Computed properties of Au2InAlTe4 (I-4)

This crystal was derived from Ag2InAlTe4 (I-4; itself a constructed crystal) by replacing Ag by Au.

r2SCAN: meta-GGA DFT (our DFT code), gave the structure
PBEsol: plane-wave DFT (our DFT code), relaxed for itself

Computing times, on virtual CPUs of a shared AMD EPYC server
Method | k-points | One run
r2SCAN (our DFT code) | 6×6×6 | 1.7 min on 1 CPU
PBEsol (our DFT code) | 6×6×6 | 64 s on 1 CPU
r2SCAN+SOC (our DFT code) | 6×6×6 | 1.9 min on 2 CPUs
OFR2 (VASP) | 6×6×6 | not given
HSE06 (our DFT code) | 3×3×3 | 90 s on 1 CPU
HSE12+SOC (our DFT code) | 3×3×3 | 3.3 min on 4 CPUs
One run is the wall time to compute the 8-atom cell from scratch, at fixed geometry with those k-points, plus any analysis of its bands, orbitals and charges, which differs between methods. Semilocal runs correct the energies, forces and stresses of HSE06 (our DFT code) for a coarse k-mesh, and a single run's time leaves them out.

Spin-orbit coupling is left out of the properties listed below, though the crystal holds Te. For the thermal conductivity, force constants were fitted to randomly displaced supercells, with k-meshes of their own, for the phonons' Boltzmann equation with three-phonon, four-phonon and isotope scattering. The crystal is perfect, ordered and at its 0 K volume, and conduction and scattering by electrons are left out. With PBEsol, half of about 90 measured crystals came within a fifth and nine in ten within a factor of 1.7, not counting the softest and most anharmonic, for which no value is given. Heat that tunnels between modes is added, by Wigner's formula. Where a gap was too narrow for Born charges, long-range dipole forces are left out, which in tests changed a value by up to about 10%. A random alloy can conduct several times less than an ordered one, and tens of times less if its masses differ widely.

data_Au2InAlTe4
_symmetry_space_group_name_H-M 'I-4'
_symmetry_Int_Tables_number 82
_cell_length_a 6.348
_cell_length_b 6.348
_cell_length_c 12.568
_cell_angle_alpha 90
_cell_angle_beta 90
_cell_angle_gamma 90
loop_
_atom_site_label
_atom_site_fract_x
_atom_site_fract_y
_atom_site_fract_z
Al1 0 0.5 0.25
Au1 0 0 0
Au2 0.5 0 0.25
In1 0 0 0.5
Te1 0.2373 0.2507 0.1306

Method | Band gap (eV) | Formation energy (eV/atom) | Volume per atom (Å³) | Mean lattice thermal conductivity at 300 K (W/(m K))
r2SCAN | 0.17 | −0.320 | 31.65 | n/a
PBEsol | 0.00 | −0.199 | 31.01 | 0.63

The r2SCAN gap is so narrow that the bands may be crossed or inverted. The hybrid HSE12+SOC in our DFT code disagrees on the band gap, giving 0.62 eV. The hybrid HSE06 in our DFT code disagrees on the band gap, giving 0.58 eV.

At 0 K, r2SCAN finds no imaginary vibration at the zone centre, though the machine-learned potential PET-OMat-S+D3(BJ) finds a vibration that is very soft or unstable.